Relaxed point defects in Al2Si2O7 (C2/c)

Each is one defect in a periodic cell, named by the atoms that it adds and removes. Nearby atoms may have rearranged, and its site needn't be the most stable one. Unless it was free, the lattice is the bulk crystal's, which may come from another functional.

Si in place of one Al atom (Al31O112Si33, charge +1), relaxed in r2SCAN:
176
Lattice="-3.4641 7.6561 -8.7473 -3.4641 -7.6561 -8.7473 -13.8192 0 -0.0017" pbc="T T T"
O -16.178 -0.606 -16.568
O -9.285 -0.589 -16.562
O -13.448 0.678 -16.569
O -6.569 0.671 -16.57
O -18.169 1.364 -15.28
O -11.222 1.377 -15.284
Si -13.203 -1.945 -14.916
Si -6.327 -1.912 -14.906
Si -16.663 1.872 -14.91
Si -9.742 1.92 -14.928
O -17.044 -1.77 -14.293
O -10.144 -1.763 -14.299
O -13.572 2.045 -14.289
O -6.709 1.972 -14.267
O -13.209 -0.611 -14.048
O -6.437 -0.53 -14.025
O -15.932 0.682 -14.043
O -8.962 0.71 -14.034
Al -17.73 -3.253 -13.314
Al -10.827 -3.276 -13.311
Al -14.263 0.562 -13.31
Si -7.424 0.584 -13.331
Al -6.473 3.269 -12.954
Al -16.826 -0.575 -12.931
Al -9.972 -0.602 -12.923
Al -13.398 3.26 -12.934
O -8.236 -0.642 -12.253
O -18.648 -4.51 -12.212
O -11.727 -4.52 -12.199
O -14.445 -3.231 -12.196
O -7.555 -3.194 -12.216
O -15.167 -0.693 -12.198
O -17.903 0.591 -12.214
O -10.972 0.615 -12.22
O -11.726 3.14 -12.207
O -4.834 3.116 -12.206
O -14.45 4.431 -12.19
O -7.544 4.392 -12.186
O -17.523 -2.057 -11.952
O -7.212 1.681 -12.024
O -14.078 1.772 -11.953
O -10.609 -2.063 -11.946
Si -14.457 -1.898 -11.33
Si -7.534 -1.876 -11.333
Si -17.914 1.921 -11.341
Si -11.015 1.942 -11.338
O -6.043 -1.378 -10.957
O -9.508 2.425 -10.959
O -16.433 -5.216 -10.945
O -9.519 -5.22 -10.93
O -12.959 -1.403 -10.945
O -16.426 2.424 -10.943
Si -14.94 -5.716 -10.547
Si -8.027 -5.72 -10.539
Si -11.473 -1.901 -10.532
Si -4.55 -1.883 -10.543
Si -14.927 1.939 -10.542
Si -8.036 1.914 -10.544
Si -11.48 5.767 -10.539
Si -4.571 5.754 -10.547
O -11.859 -5.888 -9.915
O -4.952 -5.878 -9.929
O -15.304 -2.059 -9.917
O -8.397 -2.043 -9.939
O -11.85 1.768 -9.926
O -4.953 1.756 -9.935
O -15.316 5.602 -9.906
O -8.406 5.587 -9.93
O -14.223 -4.524 -9.666
O -7.301 -4.511 -9.684
O -11.489 -3.233 -9.668
O -4.586 -3.217 -9.68
O -10.755 -0.691 -9.679
O -3.837 -0.685 -9.672
O -14.941 0.604 -9.677
O -8.039 0.574 -9.704
O -14.217 3.14 -9.666
O -7.293 3.113 -9.709
O -11.492 4.428 -9.679
O -4.581 4.42 -9.681
Al -5.636 -4.392 -8.95
Al -5.63 3.242 -8.952
Al -16.01 7.082 -8.95
Al -12.552 -4.405 -8.936
Al -15.988 -0.57 -8.939
Al -9.098 -0.577 -8.933
Al -12.547 3.259 -8.94
Al -9.09 7.078 -8.943
Al -11.658 -7.092 -8.555
Al -4.767 -7.091 -8.582
Al -15.123 -3.268 -8.557
Al -8.208 -3.263 -8.569
Al -11.665 0.564 -8.561
Al -4.747 0.566 -8.561
Al -8.215 4.388 -8.573
Al -15.115 4.4 -8.549
O -9.23 -4.452 -7.816
O -16.172 -4.446 -7.79
O -13.457 -3.149 -7.826
O -6.543 -3.146 -7.829
O -12.712 -0.615 -7.828
O -5.802 -0.61 -7.832
O -16.901 0.693 -7.83
O -9.991 0.683 -7.834
O -16.173 3.244 -7.8
O -9.251 3.205 -7.839
O -13.452 4.52 -7.825
O -6.543 4.51 -7.848
O -12.363 -5.612 -7.578
O -5.429 -5.594 -7.58
O -15.814 -1.783 -7.582
O -8.904 -1.788 -7.588
O -12.35 2.051 -7.584
O -5.441 2.05 -7.585
O -8.894 5.872 -7.584
O -15.815 5.918 -7.548
Si -16.183 -5.802 -6.969
Si -12.733 -1.949 -6.962
Si -5.825 -1.942 -6.963
Si -16.184 1.892 -6.959
Si -9.274 1.88 -6.958
Si -12.729 5.717 -6.956
Si -5.847 5.718 -6.973
Si -9.261 -5.784 -6.95
O -11.241 -2.45 -6.565
O -4.334 -2.444 -6.56
O -14.692 1.389 -6.571
O -7.778 1.386 -6.566
O -11.236 5.219 -6.56
O -4.347 5.253 -6.551
Si -9.749 -1.949 -6.17
Si -2.841 -1.943 -6.171
Si -13.199 1.885 -6.172
Si -6.286 1.884 -6.17
O -13.584 -1.782 -5.55
O -6.672 -1.776 -5.551
O -10.122 2.049 -5.548
O -3.209 2.064 -5.544
O -13.226 -4.448 -5.302
O -6.285 -4.433 -5.281
O -2.126 -3.161 -5.307
O -9.025 -3.145 -5.301
O -9.766 -0.612 -5.31
O -2.851 -0.612 -5.303
O -12.482 0.686 -5.3
O -5.565 0.686 -5.299
O -13.228 3.223 -5.311
O -6.302 3.227 -5.315
O -9.022 4.508 -5.302
O -2.137 4.588 -5.258
Al -14.266 -3.265 -4.572
Al -7.362 -3.253 -4.564
Al -10.814 0.561 -4.567
Al -3.898 0.569 -4.565
Al -13.39 -0.572 -4.192
Al -6.478 -0.571 -4.189
Al -9.932 3.252 -4.187
Al -3.036 3.267 -4.182
O -11.726 -0.692 -3.45
O -4.806 -0.706 -3.467
O -14.444 0.602 -3.455
O -7.525 0.604 -3.448
O -14.079 -2.065 -3.211
O -7.169 -2.054 -3.205
O -10.623 1.768 -3.207
O -3.72 1.78 -3.207
Si -11.005 -1.89 -2.579
Si -4.097 -1.908 -2.595
Si -14.46 1.942 -2.6
Si -7.548 1.935 -2.579
O -9.512 -1.393 -2.181
O -2.603 -1.416 -2.199
O -7.292 -0.692 -0.922
O -0.398 -0.697 -0.926
O -11.504 0.611 -0.925
O -4.572 0.599 -0.93

Al in place of one Si atom (Al33O112Si31, charge -1), loosely relaxed in r2SCAN:
176
Lattice="-3.4641 7.6561 -8.7473 -3.4641 -7.6561 -8.7473 -13.8192 0 -0.0017" pbc="T T T"
O -16.175 -0.606 -16.57
O -9.249 -0.584 -16.554
O -20.356 0.695 -16.601
O -13.457 0.683 -16.579
O -18.15 1.406 -15.334
O -11.244 1.387 -15.319
Si -13.202 -1.944 -14.926
Si -6.284 -1.926 -14.909
Si -16.657 1.892 -14.922
Si -9.751 1.887 -14.917
O -6.691 2.079 -14.359
O -17.035 -1.772 -14.295
O -10.127 -1.752 -14.273
O -13.589 2.053 -14.301
O -13.235 -0.608 -14.064
O -6.291 -0.59 -14.055
O -15.943 0.691 -14.052
O -9.032 0.696 -14.043
Al -17.728 -3.254 -13.312
Al -10.813 -3.243 -13.306
Al -14.273 0.568 -13.319
Al -7.347 0.589 -13.32
Al -16.846 -0.564 -12.933
Al -9.94 -0.546 -12.914
Al -6.48 3.225 -12.93
Al -13.406 3.262 -12.939
O -18.635 -4.51 -12.204
O -11.723 -4.514 -12.199
O -14.442 -3.223 -12.196
O -7.532 -3.218 -12.197
O -15.176 -0.689 -12.207
O -8.276 -0.684 -12.194
O -17.883 0.613 -12.192
O -11.061 0.59 -12.224
O -11.761 3.137 -12.206
O -18.61 3.159 -12.206
O -14.456 4.442 -12.204
O -7.523 4.443 -12.233
O -17.538 -2.05 -11.953
O -14.1 1.776 -11.963
O -7.067 1.75 -12.022
O -10.627 -2.053 -11.939
Si -14.458 -1.886 -11.335
Si -7.568 -1.883 -11.32
Si -11.023 1.928 -11.339
Si -17.923 1.95 -11.328
O -9.567 2.408 -10.958
O -16.418 -5.215 -10.944
O -9.51 -5.22 -10.934
O -12.969 -1.396 -10.926
O -6.063 -1.412 -10.931
O -16.423 2.447 -10.94
Si -14.924 -5.709 -10.546
Si -8.016 -5.716 -10.536
Si -11.469 -1.883 -10.531
Si -4.57 -1.887 -10.538
Si -14.937 1.943 -10.546
Al -7.971 1.907 -10.516
Si -11.479 5.765 -10.537
Si -4.556 5.767 -10.534
O -11.85 -5.882 -9.921
O -4.939 -5.874 -9.925
O -8.432 -2.099 -9.929
O -15.314 -2.047 -9.927
O -11.906 1.757 -9.929
O -4.925 1.791 -9.906
O -15.308 5.608 -9.923
O -8.405 5.614 -9.925
O -14.201 -4.509 -9.682
O -7.293 -4.521 -9.666
O -11.489 -3.222 -9.67
O -4.573 -3.225 -9.676
O -10.754 -0.688 -9.662
O -3.857 -0.684 -9.671
O -14.957 0.608 -9.682
O -14.224 3.146 -9.675
O -11.512 4.438 -9.668
O -7.237 3.236 -9.639
O -4.537 4.451 -9.646
O -7.929 0.515 -9.539
Al -12.538 -4.396 -8.941
Al -5.631 -4.391 -8.936
Al -16.014 -0.561 -8.941
Al -9.072 -0.57 -8.923
Al -12.553 3.248 -8.95
Al -5.627 3.29 -8.919
Al -15.995 7.093 -8.95
Al -9.085 7.077 -8.945
Al -11.657 -7.089 -8.562
Al -4.745 -7.075 -8.563
Al -8.209 -3.262 -8.559
Al -15.11 -3.246 -8.571
Al -11.659 0.573 -8.566
Al -4.775 0.583 -8.556
Al -15.121 4.4 -8.563
Al -8.164 4.383 -8.574
O -16.161 -4.429 -7.867
O -9.26 -4.441 -7.827
O -13.447 -3.135 -7.833
O -6.537 -3.135 -7.832
O -12.716 -0.601 -7.823
O -5.765 -0.61 -7.779
O -16.908 0.694 -7.83
O -10.014 0.689 -7.805
O -16.164 3.228 -7.814
O -9.241 3.236 -7.804
O -13.455 4.516 -7.828
O -6.518 4.544 -7.77
O -12.342 -5.6 -7.584
O -5.439 -5.597 -7.583
O -15.812 -1.771 -7.587
O -8.898 -1.786 -7.571
O -12.356 2.061 -7.578
O -5.437 2.064 -7.557
O -15.802 5.89 -7.585
O -8.888 5.884 -7.582
Si -16.181 -5.753 -6.99
Si -9.273 -5.774 -6.962
Si -12.731 -1.935 -6.961
Si -16.188 1.887 -6.959
Si -9.267 1.89 -6.963
Si -12.727 5.712 -6.962
Si -5.811 -1.953 -6.942
Si -5.809 5.744 -6.93
O -4.321 -2.467 -6.553
O -11.24 -2.433 -6.561
O -14.693 1.391 -6.563
O -11.234 5.213 -6.569
O -7.784 1.396 -6.521
O -4.315 5.242 -6.54
Si -2.831 -1.955 -6.165
Si -9.743 -1.94 -6.165
Si -13.2 1.892 -6.17
Si -6.287 1.896 -6.152
O -13.574 -1.767 -5.548
O -6.662 -1.783 -5.533
O -10.123 2.061 -5.546
O -3.207 2.053 -5.541
O -13.204 -4.427 -5.316
O -6.323 -4.428 -5.321
O -15.913 -3.148 -5.313
O -9.031 -3.139 -5.297
O -9.764 -0.609 -5.295
O -2.857 -0.611 -5.309
O -12.481 0.693 -5.299
O -5.569 0.693 -5.28
O -13.217 3.225 -5.302
O -6.297 3.229 -5.279
O -9.019 4.525 -5.291
O -2.107 4.523 -5.296
Al -14.261 -3.259 -4.566
Al -10.809 0.578 -4.574
Al -3.901 0.565 -4.559
Al -7.365 -3.273 -4.549
Al -13.385 -0.564 -4.187
Al -6.471 -0.574 -4.178
Al -9.921 3.264 -4.191
Al -3.023 3.264 -4.186
O -11.718 -0.678 -3.456
O -14.435 0.614 -3.455
O -4.803 -0.69 -3.45
O -7.524 0.603 -3.441
O -7.17 -2.056 -3.199
O -14.067 -2.046 -3.207
O -10.614 1.778 -3.209
O -3.705 1.775 -3.2
Si -11.001 -1.881 -2.59
Si -4.085 -1.906 -2.586
Si -14.45 1.947 -2.59
Si -7.539 1.942 -2.586
O -9.508 -1.389 -2.191
O -2.589 -1.404 -2.183
O -7.296 -0.689 -0.923
O -0.377 -0.672 -0.933
O -11.475 0.612 -0.937
O -4.574 0.608 -0.923
